Relaxed structures from a DFT study of the step MoOCl4 → MoOCl3* + Cl* on bare Al(111)

They can include metastable forms, forms that only their symmetry keeps from distorting, and reference structures, such as a clean host or a free molecule. Many lattices were held, and may come from another functional. Learned potentials proposed many of the starting structures, and made any amorphous part.

A slab (64 Al, 4 Cl, 1 Mo and 1 O atoms), relaxed in r2SCAN+rVV10 with the first 32 atoms held:
70
Lattice="11.281 0 0 -5.6405 9.7696 0 0 0 20" pbc="T T F"
Al 0 1.628 4.75
Al 2.82 1.628 4.75
Al 5.641 1.628 4.75
Al 8.461 1.628 4.75
Al -1.41 4.071 4.75
Al 1.41 4.071 4.75
Al 4.23 4.071 4.75
Al 7.051 4.071 4.75
Al -2.82 6.513 4.75
Al 0 6.513 4.75
Al 2.82 6.513 4.75
Al 5.641 6.513 4.75
Al -4.23 8.956 4.75
Al -1.41 8.956 4.75
Al 1.41 8.956 4.75
Al 4.23 8.956 4.75
Al 1.41 0.814 7.053
Al 4.23 0.814 7.053
Al 7.051 0.814 7.053
Al 9.871 0.814 7.053
Al 0 3.257 7.053
Al 2.82 3.257 7.053
Al 5.64 3.257 7.053
Al 8.461 3.257 7.053
Al -1.41 5.699 7.053
Al 1.41 5.699 7.053
Al 4.23 5.699 7.053
Al 7.051 5.699 7.053
Al -2.82 8.141 7.053
Al 0 8.141 7.053
Al 2.82 8.141 7.053
Al 5.641 8.141 7.053
Al 0.005 0.039 9.346
Al 8.452 0.012 9.318
Al -1.4 2.44 9.342
Al 7.038 2.44 9.344
Al -0.002 4.886 9.319
Al 8.453 4.894 9.327
Al 1.403 7.332 9.289
Al 4.229 7.33 9.32
Al 7.044 7.333 9.327
Al 2.85 0.014 9.372
Al 5.609 0.002 9.352
Al 1.392 2.447 9.44
Al 4.214 2.461 9.427
Al 2.817 4.844 9.379
Al 5.61 4.861 9.357
Al -1.421 7.366 9.352
Al 8.475 1.632 11.628
Al -1.446 4.084 11.612
Al 7.031 4.058 11.637
Al -2.849 6.497 11.604
Al 5.632 6.523 11.608
Al -0.01 6.559 11.551
Al 2.837 6.554 11.571
Al -4.231 8.937 11.593
Al 1.43 8.967 11.582
Al 4.234 8.971 11.602
Al 2.858 1.63 11.739
Al 5.667 1.616 11.656
Al 1.346 4.203 11.76
Al 0.01 1.663 11.892
Al -1.399 8.954 11.97
Al 4.23 4.043 12.062
Mo 2.572 2.758 14.06
Cl -1.247 8.494 14.097
Cl 0.355 1.536 14.17
Cl 4.407 4.399 14.347
Cl 1.092 4.724 14.266
O 3.344 1.585 14.963

A slab (64 Al, 4 Cl, 1 Mo and 1 O atoms), relaxed in rev-vdW-DF2 with the first 32 atoms held:
70
Lattice="11.281 0 0 -5.6405 9.7696 0 0 0 20" pbc="T T F"
Al 0 1.628 4.75
Al 2.82 1.628 4.75
Al 5.641 1.628 4.75
Al 8.461 1.628 4.75
Al -1.41 4.071 4.75
Al 1.41 4.071 4.75
Al 4.23 4.071 4.75
Al 7.051 4.071 4.75
Al -2.82 6.513 4.75
Al 0 6.513 4.75
Al 2.82 6.513 4.75
Al 5.641 6.513 4.75
Al -4.23 8.956 4.75
Al -1.41 8.956 4.75
Al 1.41 8.956 4.75
Al 4.23 8.956 4.75
Al 1.41 0.814 7.053
Al 4.23 0.814 7.053
Al 7.051 0.814 7.053
Al 9.871 0.814 7.053
Al 0 3.257 7.053
Al 2.82 3.257 7.053
Al 5.64 3.257 7.053
Al 8.461 3.257 7.053
Al -1.41 5.699 7.053
Al 1.41 5.699 7.053
Al 4.23 5.699 7.053
Al 7.051 5.699 7.053
Al -2.82 8.141 7.053
Al 0 8.141 7.053
Al 2.82 8.141 7.053
Al 5.641 8.141 7.053
Al 1.416 7.327 9.342
Al 0.009 0.027 9.398
Al 2.859 0.019 9.41
Al 5.617 0.008 9.404
Al 8.454 0.011 9.382
Al -1.402 2.433 9.397
Al 7.04 2.437 9.423
Al 2.82 4.836 9.422
Al 0.009 4.874 9.368
Al 5.623 4.85 9.417
Al 8.459 4.881 9.386
Al -4.225 7.32 9.39
Al 4.241 7.318 9.384
Al -1.411 7.365 9.39
Al 1.399 2.439 9.521
Al 4.219 2.46 9.542
Al 0.008 6.556 11.648
Al -1.42 4.058 11.726
Al -2.812 6.487 11.716
Al 2.877 6.516 11.683
Al 5.668 6.493 11.739
Al -4.178 8.94 11.696
Al 1.443 8.941 11.7
Al 4.271 8.951 11.726
Al 5.686 1.593 11.816
Al 8.504 1.61 11.763
Al 7.048 4.034 11.794
Al 2.9 1.619 11.907
Al 1.377 4.196 11.918
Al 0.044 1.644 12.029
Al -1.362 8.936 12.239
Al 4.282 4.043 12.308
Mo 2.625 2.786 14.231
Cl 0.455 1.506 14.327
Cl -1.285 8.366 14.349
Cl 1.06 4.727 14.376
Cl 4.39 4.493 14.597
O 3.456 1.611 15.105

A slab (64 Al, 4 Cl, 1 Mo and 1 O atoms), relaxed in PBEsol with the first 32 atoms held:
70
Lattice="11.281 0 0 -5.6405 9.7696 0 0 0 20" pbc="T T F"
Al 0 1.628 4.75
Al 2.82 1.628 4.75
Al 5.641 1.628 4.75
Al 8.461 1.628 4.75
Al -1.41 4.071 4.75
Al 1.41 4.071 4.75
Al 4.23 4.071 4.75
Al 7.051 4.071 4.75
Al -2.82 6.513 4.75
Al 0 6.513 4.75
Al 2.82 6.513 4.75
Al 5.641 6.513 4.75
Al -4.23 8.956 4.75
Al -1.41 8.956 4.75
Al 1.41 8.956 4.75
Al 4.23 8.956 4.75
Al 1.41 0.814 7.053
Al 4.23 0.814 7.053
Al 7.051 0.814 7.053
Al 9.871 0.814 7.053
Al 0 3.257 7.053
Al 2.82 3.257 7.053
Al 5.64 3.257 7.053
Al 8.461 3.257 7.053
Al -1.41 5.699 7.053
Al 1.41 5.699 7.053
Al 4.23 5.699 7.053
Al 7.051 5.699 7.053
Al -2.82 8.141 7.053
Al 0 8.141 7.053
Al 2.82 8.141 7.053
Al 5.641 8.141 7.053
Al 1.407 7.327 9.323
Al 0.005 0.032 9.376
Al 2.852 0.013 9.392
Al 5.618 0.004 9.378
Al 8.453 0.011 9.352
Al -1.4 2.438 9.375
Al 7.044 2.442 9.385
Al 2.82 4.841 9.41
Al -2.824 4.893 9.363
Al 0.004 4.884 9.354
Al 5.617 4.857 9.393
Al 4.233 7.324 9.355
Al 7.048 7.327 9.361
Al -1.413 7.363 9.392
Al 1.394 2.444 9.477
Al 4.22 2.46 9.473
Al 2.851 6.541 11.638
Al 0.001 6.554 11.636
Al -4.221 8.938 11.649
Al 1.438 8.96 11.642
Al 5.676 1.612 11.732
Al 8.488 1.628 11.698
Al -1.433 4.076 11.679
Al 7.036 4.051 11.715
Al -2.84 6.494 11.672
Al 5.642 6.51 11.678
Al 4.248 8.967 11.667
Al 2.87 1.619 11.803
Al 1.364 4.192 11.839
Al 0.028 1.657 11.953
Al -1.389 8.957 12.004
Al 4.245 4.04 12.149
Mo 2.608 2.778 14.108
Cl -1.257 8.364 14.115
Cl 0.443 1.544 14.236
Cl 1.097 4.717 14.293
Cl 4.383 4.436 14.442
O 3.408 1.594 14.987
